Relaxed crystal structures

Tl2MoO6 (P63/mcm), relaxed in r2SCAN:
{"group": "P6_3/mcm", "cell": {"a": 5.301, "c": 9.504}, "sites": [["Tl", "4c", "1/3", "2/3", 0.25], ["Mo", "2b", 0, 0, 0], ["O", "12k", 0.3018, 0, 0.1116]]}

Tl2MoO6 (C2/c), relaxed in r2SCAN:
{"group": "C2/c", "cell": {"a": 16.35, "b": 10.818, "c": 5.542, "beta": 104.1}, "sites": [["Tl", "4e", 0, 0.1073, 0.25], ["Tl", "4e", 0, 0.6344, 0.25], ["Tl", "8f", 0.1603, 0.125, 0.9163], ["Mo", "8f", 0.1577, 0.3761, 0.3497], ["O", "8f", 0.066, 0.2403, 0.0412], ["O", "8f", 0.1133, 0.2849, 0.5472], ["O", "8f", 0.0793, 0.4759, 0.1584], ["O", "8f", 0.2328, 0.4728, 0.5428], ["O", "8f", 0.2253, 0.285, 0.2019], ["O", "8f", 0.091, -0.0205, 0.0956]]}

Tl2MoO6 (C2/c), relaxed in r2SCAN:
{"group": "C2/c", "cell": {"a": 15.904, "b": 3.956, "c": 8.423, "beta": 106.41}, "sites": [["Tl", "8f", 0.1841, 0.5005, 0.1014], ["Mo", "4e", 0, 0.2298, 0.25], ["O", "8f", 0.255, 1.0005, 0.1264], ["O", "8f", 0.938, 0.4954, 0.0876], ["O", "8f", 0.0785, 1.0044, 0.1824]]}

Tl2MoO6 (I41/a), relaxed in r2SCAN:
{"group": "I4_1/a", "origin": 1, "cell": {"a": 5.309, "c": 32.705}, "sites": [["Tl", "4a", 0, 0, 0], ["Tl", "4b", 0, 0, 0.5], ["Tl", "8e", 0, 0.5, 0.0806], ["Mo", "8e", 0.5, 0, 0.0848], ["O", "16f", 0.2109, 0.7179, 0.0349], ["O", "16f", 0.3175, 0.2101, 0.0551], ["O", "16f", 0.734, 0.1579, 0.1163]]}

Tl2MoO6 (Pbca), relaxed in r2SCAN:
{"group": "Pbca", "cell": {"a": 16.053, "b": 10.583, "c": 5.632}, "sites": [["Tl", "8c", 0.7635, 0.8741, 0.9485], ["Tl", "8c", 0.9078, 0.8818, 0.4748], ["Mo", "8c", 0.914, 0.1296, 0.9233], ["O", "8c", 0.8143, 1.0041, 0.6549], ["O", "8c", 0.8676, 0.0209, 0.1225], ["O", "8c", 0.8427, 0.2428, 0.81], ["O", "8c", 0.9942, 0.2104, 0.0735], ["O", "8c", 0.9745, 0.0421, 0.7048], ["O", "8c", 0.8382, 0.7417, 0.725]]}

Tl2MoO6 (P21/c), relaxed in r2SCAN:
{"group": "P2_1/c", "cell": {"a": 8.501, "b": 10.517, "c": 5.707, "beta": 108.28}, "sites": [["Tl", "4e", 0.0382, 0.8651, 0.2116], ["Tl", "4e", 0.326, 0.886, 0.8651], ["Mo", "4e", 0.3133, 0.1282, 0.322], ["O", "4e", 0.155, 1.0059, -0.023], ["O", "4e", 0.2163, 0.0265, 0.4799], ["O", "4e", 0.153, 0.2348, 0.1516], ["O", "4e", 0.4518, 0.2273, 0.5416], ["O", "4e", 0.4593, 0.0308, 0.2149], ["O", "4e", 0.1948, 0.7362, 0.0415]]}

Tl2MoO6 (C2/c), relaxed in r2SCAN:
{"group": "C2/c", "cell": {"a": 12.186, "b": 5.527, "c": 14.685, "beta": 107.5}, "sites": [["Tl", "8f", 0.0158, 0.5193, 0.1318], ["Tl", "8f", 0.3439, 0.5315, 0.2176], ["Mo", "8f", 0.1664, 0.0572, 0.0397], ["O", "8f", 0.3149, 0.1419, 0.0763], ["O", "8f", 0.1483, 0.8785, 0.9372], ["O", "8f", 0.0413, 0.2638, 0.0122], ["O", "8f", 0.1536, 0.8483, 0.1278], ["O", "8f", 0.1884, 0.3308, 0.1801], ["O", "4e", 0, 0.2586, 0.25], ["O", "4e", 0, 0.7626, 0.25]]}

Tl2MoO6 (P21/c), relaxed in r2SCAN:
{"group": "P2_1/c", "cell": {"a": 5.746, "b": 11.071, "c": 7.379, "beta": 88.2}, "sites": [["Tl", "4e", 0.7249, 0.7584, 0.6492], ["Tl", "4e", 0.2592, 0.9163, 0.3947], ["Mo", "4e", 0.1878, 0.9115, 0.8889], ["O", "4e", 0.3961, 0.9207, 0.7055], ["O", "4e", 0.3614, 0.8858, 0.0743], ["O", "4e", 0.0549, 0.7585, 0.8655], ["O", "4e", 0.1131, 0.0758, 0.9206], ["O", "4e", 0.9282, 0.9281, 0.658], ["O", "4e", 0.5749, 0.8147, 0.3958]]}

Tl2MoO6 (P-1), relaxed in r2SCAN:
{"group": "P-1", "cell": {"a": 7.333, "b": 5.789, "c": 7.091, "alpha": 58.95, "beta": 106.88, "gamma": 90.11}, "sites": [["Tl", "1b", 0, 0, 0.5], ["Tl", "1f", 0.5, 0, 0.5], ["Tl", "2i", 0.3301, 0.2927, 0.7865], ["Mo", "2i", 0.8356, 0.2927, 0.8337], ["O", "2i", 0.6828, 0.5181, 0.8379], ["O", "2i", 0.0111, 0.4924, 0.7274], ["O", "2i", 0.696, 0.3477, 0.5238], ["O", "2i", 0.9802, 0.0533, 0.1416], ["O", "2i", 0.6409, 1.0177, 0.8798], ["O", "2i", 0.7138, 0.9821, 0.3687]]}

Tl2MoO6 (Pbcn), relaxed in r2SCAN:
{"group": "Pbcn", "cell": {"a": 15.49, "b": 5.707, "c": 5.504}, "sites": [["Mo", "4c", 0, 0.1823, 0.25], ["Tl", "8d", 0.1813, 0.2681, 0.8441], ["O", "8d", 0.0818, 0.3681, 0.3431], ["O", "8d", 0.0616, 0.1054, 0.9467], ["O", "8d", 0.2473, -0.0064, 0.6012]]}

Tl2MoO6 (C2/c), relaxed in r2SCAN:
{"group": "C2/c", "cell": {"a": 15.642, "b": 5.704, "c": 5.504, "beta": 98.05}, "sites": [["Mo", "4e", 0, 0.1823, 0.25], ["Tl", "8f", 0.1813, 0.268, 0.729], ["O", "8f", 0.0818, 0.3682, 0.1895], ["O", "8f", 0.0616, 0.1055, 0.5779], ["O", "8f", 0.2473, 1.0008, 1.0016]]}

Tl2MoO6 (C2/c), relaxed in r2SCAN:
{"group": "C2/c", "cell": {"a": 12.674, "b": 5.375, "c": 7.522, "beta": 111.24}, "sites": [["Tl", "8f", 0.1739, 0.0183, 0.0714], ["Mo", "4e", 0, 0.5355, 0.25], ["O", "8f", 0.0106, 0.2641, 0.9461], ["O", "8f", 0.1228, 0.3414, 0.3312], ["O", "8f", 0.1923, 0.1688, 0.8214]]}

Tl2WO6 (P2/c), relaxed in r2SCAN:
{"group": "P2/c", "cell": {"a": 7.321, "b": 5.93, "c": 11.57, "beta": 106.54}, "sites": [["Tl", "2e", 0, 0.7798, 0.25], ["Tl", "2f", 0.5, 0.6897, 0.25], ["Tl", "4g", 0.1738, 0.2903, 0.0876], ["W", "4g", 0.3294, 0.1709, 0.4173], ["O", "4g", 0.1576, 0.3688, 0.4385], ["O", "4g", 0.5007, 0.3595, 0.3862], ["O", "4g", 0.225, 0.0715, 0.2574], ["O", "4g", 0.4628, 0.1014, 0.5814], ["O", "4g", 0.1488, -0.0971, 0.4359], ["O", "4g", 0.2105, 0.5795, 0.1987]]}

Tl2WO6 (Pbca), relaxed in r2SCAN:
{"group": "Pbca", "cell": {"a": 16.076, "b": 10.588, "c": 5.607}, "sites": [["Tl", "8c", 0.7638, 0.8731, 0.9597], ["Tl", "8c", 0.9095, 0.881, 0.4805], ["W", "8c", 0.9104, 0.1282, 0.9199], ["O", "8c", 0.8156, 1.0051, 0.667], ["O", "8c", 0.8665, 0.021, 0.1308], ["O", "8c", 0.8382, 0.2424, 0.804], ["O", "8c", 0.99, 0.2136, 0.0693], ["O", "8c", 0.9742, 0.039, 0.7084], ["O", "8c", 0.8403, 0.7421, 0.7327]]}

Tl2MoO6 (P-1), relaxed in r2SCAN:
{"group": "P-1", "cell": {"a": 3.886, "b": 6.521, "c": 10.099, "alpha": 76.56, "beta": 89.32, "gamma": 73.36}, "sites": [["Tl", "2i", 0.1141, 0.2588, 0.2451], ["Tl", "2i", 0.3681, 0.7565, 0.0508], ["Mo", "2i", 0.1841, 0.2655, 0.6205], ["O", "2i", 0.0576, 0.3796, 0.4253], ["O", "2i", 0.0992, 0.3012, 0.7935], ["O", "2i", 0.1992, 0.0991, 0.0753], ["O", "2i", 0.2562, 0.9777, 0.6419], ["O", "2i", 0.3753, 0.7222, 0.3822], ["O", "2i", 0.4505, 0.5995, 0.861]]}
